Relaxed structures from a DFT study of atomic H adsorbed on GaN(10-10), with one F on each top Ga and one H on each top N

They can include metastable forms and reference structures, such as a clean host or a free molecule. Learned potentials proposed many of the starting structures, and made any amorphous part.

A slab (F12Ga48H13N48, net moment 1 μB), relaxed in r2SCAN+rVV10 with the first 60 atoms held:
121
Lattice="10.8451 0 0 -4.9375 9.0948 0 0 0 29" pbc="T T F"
F 1.775 0.061 5
F 4.566 1.577 5.001
F 7.358 3.093 5.001
F -0.695 4.609 5
F 2.098 6.124 5
F 4.889 7.641 5
H 8.356 1.256 5.646
H 0.303 2.772 5.646
H 3.095 4.287 5.646
H 5.887 5.803 5.646
H -2.166 7.319 5.646
H 0.626 8.835 5.646
Ga 1.409 0.735 6.594
N 8.537 0.923 6.599
Ga 4.201 2.25 6.594
N 0.484 2.439 6.599
Ga 6.993 3.766 6.594
N 3.276 3.954 6.599
Ga -1.06 5.282 6.594
N 6.068 5.47 6.599
Ga 1.732 6.798 6.594
N -1.985 6.986 6.599
Ga 4.524 8.314 6.594
N 0.807 8.502 6.599
Ga 6.811 0.772 7.478
N 3.098 0.953 7.52
Ga -1.242 2.288 7.478
N 5.89 2.469 7.52
Ga 1.55 3.803 7.478
N -2.163 3.984 7.52
Ga 4.343 5.319 7.478
N 0.629 5.5 7.52
Ga -3.711 6.835 7.478
N 3.421 7.016 7.52
Ga -0.918 8.351 7.478
N -4.632 8.532 7.52
Ga 0 0 9.345
N 7.122 0.199 9.311
Ga 2.792 1.516 9.345
N -0.931 1.714 9.311
Ga 5.585 3.031 9.345
N 1.862 3.23 9.311
Ga -2.469 4.547 9.345
N 4.654 4.746 9.312
Ga 0.324 6.063 9.345
N -3.399 6.262 9.311
Ga 3.116 7.579 9.345
N -0.607 7.777 9.311
Ga 5.423 0 10.237
Ga 8.214 1.516 10.238
Ga 0.162 3.032 10.237
Ga 2.954 4.548 10.237
Ga 5.746 6.063 10.238
Ga -2.307 7.579 10.237
N 1.7 0.198 10.264
N 4.492 1.714 10.264
N 7.284 3.23 10.265
N -0.769 4.745 10.264
N 2.023 6.261 10.264
N 4.816 7.777 10.264
Ga 1.387 0.753 12.095
N 8.523 0.96 12.075
Ga 4.179 2.28 12.086
N 0.461 2.466 12.071
Ga 6.994 3.787 12.115
N 3.248 3.987 12.076
Ga -1.076 5.3 12.103
N 6.054 5.496 12.075
Ga 1.732 6.838 12.076
N -2.003 7.017 12.07
Ga 4.516 8.339 12.095
N 0.788 8.54 12.062
Ga 6.815 0.76 12.98
N 3.082 0.973 13.017
Ga -1.225 2.272 13.008
N 5.877 2.467 13.006
Ga 1.543 3.785 12.995
Ga 4.344 5.309 12.982
N 0.65 5.507 12.96
Ga -3.692 6.801 13.002
N 3.422 7.024 13.017
Ga -0.921 8.359 12.966
N 6.216 8.516 13.024
N -2.146 3.989 13.083
N 7.112 0.181 14.803
N 9.914 1.685 14.829
Ga 5.523 3.038 14.823
N 1.802 3.231 14.845
N 4.622 4.744 14.81
Ga 0.281 6.104 14.763
N 7.462 6.229 14.838
Ga 3.093 7.583 14.847
N -0.606 7.819 14.784
Ga 2.75 1.522 14.854
Ga 5.891 9.078 14.852
Ga -2.447 4.537 14.961
N 1.712 0.129 15.715
Ga 8.195 1.483 15.706
N 4.467 1.687 15.731
N 7.219 3.156 15.692
Ga 2.929 4.537 15.735
Ga 5.752 6.017 15.741
N 1.992 6.231 15.708
Ga -2.277 7.546 15.723
N 4.816 7.721 15.74
Ga 0.484 9.093 15.733
Ga 0.181 2.9 15.862
N -1.157 4.181 16.488
H 1.53 0.476 16.665
H 4.299 2.029 16.683
H 7.026 3.46 16.651
H 1.796 6.577 16.653
H 4.652 8.049 16.697
H -0.846 5.058 16.91
F 0.728 2.081 17.347
H -1.651 3.704 17.252
F 3.286 3.908 17.348
F 6.134 5.347 17.335
F -1.823 6.892 17.308
F 0.89 8.44 17.326
F 8.6 0.988 17.358
